Relaxed structures from a DFT study of SiCl4 adsorbed on Si0.5Ge0.5(100)-(2×1), with one Cl on each dimer atom

They can include metastable forms and reference structures, such as a clean host or a free molecule. Learned potentials proposed many of the starting structures, and made any amorphous part.

A slab (Cl12Ge28H16Si29), relaxed in r2SCAN+rVV10 with the first 32 atoms held:
85
Lattice="11.0667 0 0 0 11.0667 0 0 0 32" pbc="T T F"
H 3.596 0.844 5.008
H 9.13 0.837 5.006
H 4.705 1.918 5.013
H 10.255 1.961 5.027
H 0.814 3.579 5.035
H 6.37 3.603 5.013
H 1.926 4.693 5.019
H 7.489 4.716 5.039
H 9.122 6.337 5.039
H 3.593 6.367 5
H 4.722 7.495 5.027
H 10.248 7.492 5.04
H 0.82 9.111 5.042
H 6.348 9.117 5.04
H 1.931 10.231 5.012
H 7.464 10.232 5.009
Ge 2.767 0 5.954
Ge 8.3 0 5.954
Si 0 2.767 5.954
Ge 5.533 2.767 5.954
Ge 2.767 5.533 5.954
Si 8.3 5.533 5.954
Si 0 8.3 5.954
Si 5.533 8.3 5.954
Si 1.383 1.383 7.337
Ge 6.917 1.383 7.337
Si 4.15 4.15 7.337
Ge 9.683 4.15 7.337
Si 1.383 6.917 7.337
Si 6.917 6.917 7.337
Ge 4.15 9.683 7.337
Ge 9.683 9.683 7.337
Si 2.725 2.804 8.668
Si 0.047 5.514 8.697
Ge 5.536 5.533 8.717
Ge 2.753 8.28 8.734
Si 8.258 8.301 8.682
Si 5.546 11.048 8.709
Ge 0.002 0.043 8.758
Ge 8.331 2.743 8.778
Ge 4.115 1.382 9.987
Ge 9.66 6.896 9.987
Si 1.366 4.127 10.121
Si 6.937 4.161 10.059
Si 1.402 9.701 10.059
Si 9.715 1.402 10.215
Ge 4.161 6.923 10.208
Ge 6.903 9.665 10.155
Ge 5.537 2.774 11.368
Si 8.281 5.536 11.372
Ge 11.056 8.32 11.364
Si 2.772 11.055 11.376
Si 0.034 2.768 11.565
Ge 2.728 5.492 11.592
Si 5.534 8.307 11.628
Ge 8.336 11.063 11.61
Si 1.436 1.298 12.819
Si 6.967 6.843 12.836
Ge 6.832 1.415 12.927
Ge 4.219 4.099 12.933
Ge 9.654 4.229 12.867
Ge 1.294 6.965 12.923
Si 9.773 9.632 12.886
Si 4.104 9.768 12.852
Si 5.016 0.446 14.133
Ge 3.269 2.182 14.112
Ge 7.76 3.325 14.134
Si 6.038 5.096 14.123
Ge 8.806 7.783 14.07
Ge 2.243 8.883 14.096
Si 0.478 10.613 14.072
Si 10.543 6.042 14.151
Cl 11.036 0.085 15.979
Cl 5.553 5.63 16.038
Cl 2.711 2.69 16.139
Cl 10.988 5.566 16.089
Cl 8.2 8.322 16.074
Cl 2.738 8.409 16.15
Cl 5.505 11.008 16.054
Cl 8.27 2.842 16.18
Cl 8.545 11.024 18.622
Cl 10.855 8.654 18.75
Cl 7.735 7.984 19.623
Si 9.19 9.39 19.63
Cl 9.611 9.908 21.538

A slab (Cl12Ge28H16Si29), relaxed in r2SCAN+rVV10 with the first 32 atoms held:
85
Lattice="11.0667 0 0 0 11.0667 0 0 0 32" pbc="T T F"
H 3.596 0.844 5.008
H 9.13 0.837 5.006
H 4.705 1.918 5.013
H 10.255 1.961 5.027
H 0.814 3.579 5.035
H 6.37 3.603 5.013
H 1.926 4.693 5.019
H 7.489 4.716 5.039
H 9.122 6.337 5.039
H 3.593 6.367 5
H 4.722 7.495 5.027
H 10.248 7.492 5.04
H 0.82 9.111 5.042
H 6.348 9.117 5.04
H 1.931 10.231 5.012
H 7.464 10.232 5.009
Ge 2.767 0 5.954
Ge 8.3 0 5.954
Si 0 2.767 5.954
Ge 5.533 2.767 5.954
Ge 2.767 5.533 5.954
Si 8.3 5.533 5.954
Si 0 8.3 5.954
Si 5.533 8.3 5.954
Si 1.383 1.383 7.337
Ge 6.917 1.383 7.337
Si 4.15 4.15 7.337
Ge 9.683 4.15 7.337
Si 1.383 6.917 7.337
Si 6.917 6.917 7.337
Ge 4.15 9.683 7.337
Ge 9.683 9.683 7.337
Si 2.726 2.804 8.669
Si 0.048 5.513 8.697
Ge 5.536 5.532 8.717
Ge 2.754 8.28 8.734
Si 8.258 8.302 8.681
Si 5.545 11.049 8.71
Ge 0.002 0.044 8.756
Ge 8.331 2.742 8.779
Ge 4.114 1.383 9.991
Ge 9.66 6.897 9.984
Si 1.366 4.125 10.121
Si 6.936 4.161 10.059
Si 1.403 9.703 10.057
Si 9.715 1.4 10.215
Ge 4.163 6.922 10.208
Ge 6.904 9.665 10.156
Ge 5.538 2.774 11.372
Si 8.279 5.538 11.368
Ge 11.056 8.322 11.358
Si 2.769 11.056 11.379
Si 0.034 2.765 11.565
Ge 2.729 5.491 11.59
Si 5.536 8.307 11.629
Ge 8.337 11.062 11.612
Si 1.432 1.296 12.828
Si 6.97 6.844 12.839
Ge 6.834 1.415 12.932
Ge 4.219 4.1 12.938
Ge 9.652 4.229 12.857
Ge 1.294 6.965 12.912
Si 9.775 9.627 12.886
Si 4.104 9.767 12.851
Si 5.014 0.446 14.132
Ge 3.268 2.183 14.114
Ge 7.762 3.328 14.133
Si 6.041 5.097 14.125
Si 10.55 6.034 14.142
Ge 8.812 7.78 14.074
Ge 2.245 8.877 14.094
Si 0.478 10.605 14.08
Cl 11.042 0.05 15.998
Cl 5.573 5.633 16.044
Cl 2.716 2.682 16.144
Cl 11.035 5.515 16.056
Cl 2.742 8.389 16.143
Cl 8.208 8.369 16.066
Cl 5.489 11.006 16.056
Cl 8.276 2.862 16.182
Cl 10.919 8.123 18.692
Cl 8.561 5.796 18.797
Cl 7.831 8.932 19.549
Si 9.253 7.495 19.651
Cl 9.695 7.135 21.591

A slab (Cl12Ge28H16Si29), relaxed in r2SCAN+rVV10 with the first 32 atoms held:
85
Lattice="11.0667 0 0 0 11.0667 0 0 0 32" pbc="T T F"
H 3.596 0.844 5.008
H 9.13 0.837 5.006
H 4.705 1.918 5.013
H 10.255 1.961 5.027
H 0.814 3.579 5.035
H 6.37 3.603 5.013
H 1.926 4.693 5.019
H 7.489 4.716 5.039
H 9.122 6.337 5.039
H 3.593 6.367 5
H 4.722 7.495 5.027
H 10.248 7.492 5.04
H 0.82 9.111 5.042
H 6.348 9.117 5.04
H 1.931 10.231 5.012
H 7.464 10.232 5.009
Ge 2.767 0 5.954
Ge 8.3 0 5.954
Si 0 2.767 5.954
Ge 5.533 2.767 5.954
Ge 2.767 5.533 5.954
Si 8.3 5.533 5.954
Si 0 8.3 5.954
Si 5.533 8.3 5.954
Si 1.383 1.383 7.337
Ge 6.917 1.383 7.337
Si 4.15 4.15 7.337
Ge 9.683 4.15 7.337
Si 1.383 6.917 7.337
Si 6.917 6.917 7.337
Ge 4.15 9.683 7.337
Ge 9.683 9.683 7.337
Si 2.725 2.805 8.666
Si 0.046 5.514 8.698
Ge 5.537 5.532 8.716
Ge 2.753 8.281 8.736
Si 8.259 8.301 8.681
Si 5.546 11.048 8.71
Ge 0.001 0.043 8.756
Ge 8.331 2.743 8.781
Ge 4.114 1.385 9.984
Ge 9.658 6.898 9.987
Si 1.366 4.124 10.119
Si 6.936 4.164 10.061
Si 1.399 9.703 10.059
Si 9.715 1.399 10.216
Ge 4.165 6.922 10.208
Ge 6.907 9.665 10.156
Ge 5.537 2.774 11.367
Si 8.277 5.542 11.375
Ge 11.052 8.323 11.364
Si 2.768 11.062 11.372
Si 0.034 2.764 11.565
Ge 2.731 5.488 11.586
Si 5.541 8.306 11.628
Ge 8.339 11.059 11.616
Si 1.433 1.296 12.829
Si 4.106 9.772 12.835
Ge 6.832 1.415 12.926
Ge 4.219 4.098 12.934
Ge 9.65 4.226 12.856
Si 6.969 6.847 12.854
Ge 1.294 6.959 12.908
Si 9.774 9.627 12.901
Si 5.014 0.444 14.127
Ge 3.27 2.183 14.116
Ge 7.76 3.325 14.133
Si 6.035 5.094 14.129
Si 10.552 6.029 14.139
Ge 8.819 7.775 14.093
Ge 2.255 8.874 14.071
Si 0.487 10.6 14.083
Cl 0.012 0.04 16.01
Cl 5.544 5.619 16.045
Cl 5.502 10.992 16.045
Cl 2.721 2.692 16.146
Cl 11.028 5.517 16.059
Cl 8.279 8.299 16.124
Cl 2.817 8.384 16.101
Cl 8.281 2.839 16.174
Cl 2.466 5.732 18.684
Cl 0.139 8.087 18.759
Cl 3.247 8.794 19.64
Si 1.803 7.378 19.662
Cl 1.371 6.889 21.575

A slab (Cl12Ge28H16Si29), relaxed in r2SCAN+rVV10 with the first 32 atoms held:
85
Lattice="11.0667 0 0 0 11.0667 0 0 0 32" pbc="T T F"
H 3.596 0.844 5.008
H 9.13 0.837 5.006
H 4.705 1.918 5.013
H 10.255 1.961 5.027
H 0.814 3.579 5.035
H 6.37 3.603 5.013
H 1.926 4.693 5.019
H 7.489 4.716 5.039
H 9.122 6.337 5.039
H 3.593 6.367 5
H 4.722 7.495 5.027
H 10.248 7.492 5.04
H 0.82 9.111 5.042
H 6.348 9.117 5.04
H 1.931 10.231 5.012
H 7.464 10.232 5.009
Ge 2.767 0 5.954
Ge 8.3 0 5.954
Si 0 2.767 5.954
Ge 5.533 2.767 5.954
Ge 2.767 5.533 5.954
Si 8.3 5.533 5.954
Si 0 8.3 5.954
Si 5.533 8.3 5.954
Si 1.383 1.383 7.337
Ge 6.917 1.383 7.337
Si 4.15 4.15 7.337
Ge 9.683 4.15 7.337
Si 1.383 6.917 7.337
Si 6.917 6.917 7.337
Ge 4.15 9.683 7.337
Ge 9.683 9.683 7.337
Si 2.725 2.805 8.667
Si 0.047 5.513 8.697
Ge 5.537 5.532 8.718
Ge 2.753 8.28 8.735
Si 8.258 8.301 8.682
Si 5.547 11.047 8.709
Ge 0.001 0.044 8.757
Ge 8.33 2.744 8.78
Ge 4.116 1.384 9.985
Ge 9.658 6.895 9.986
Si 1.366 4.126 10.12
Si 6.937 4.164 10.065
Si 1.4 9.701 10.057
Si 9.713 1.401 10.216
Ge 4.163 6.922 10.209
Ge 6.904 9.664 10.156
Ge 5.537 2.773 11.371
Si 8.281 5.541 11.379
Ge 11.053 8.319 11.36
Si 2.772 11.057 11.37
Si 0.033 2.768 11.564
Ge 2.729 5.491 11.59
Si 5.537 8.306 11.631
Ge 8.335 11.061 11.612
Si 1.436 1.296 12.815
Si 4.102 9.769 12.844
Ge 6.832 1.413 12.931
Ge 4.218 4.098 12.937
Ge 9.655 4.228 12.868
Si 6.968 6.847 12.852
Ge 1.293 6.965 12.914
Si 9.771 9.626 12.886
Si 5.01 0.445 14.131
Ge 3.265 2.182 14.112
Ge 7.761 3.323 14.136
Si 6.038 5.093 14.128
Ge 8.814 7.783 14.09
Ge 2.246 8.88 14.088
Si 0.477 10.611 14.065
Si 10.55 6.04 14.151
Cl 11.012 0.109 15.959
Cl 5.559 5.622 16.046
Cl 2.705 2.676 16.142
Cl 11.013 5.557 16.083
Cl 8.271 8.327 16.112
Cl 2.77 8.373 16.123
Cl 5.481 10.999 16.055
Cl 8.273 2.842 16.182
Cl 0.085 8.635 18.767
Cl 2.435 10.968 18.805
Cl 10.354 0.711 19.396
Si 0.703 10.349 19.643
Cl 0.987 10.028 21.619
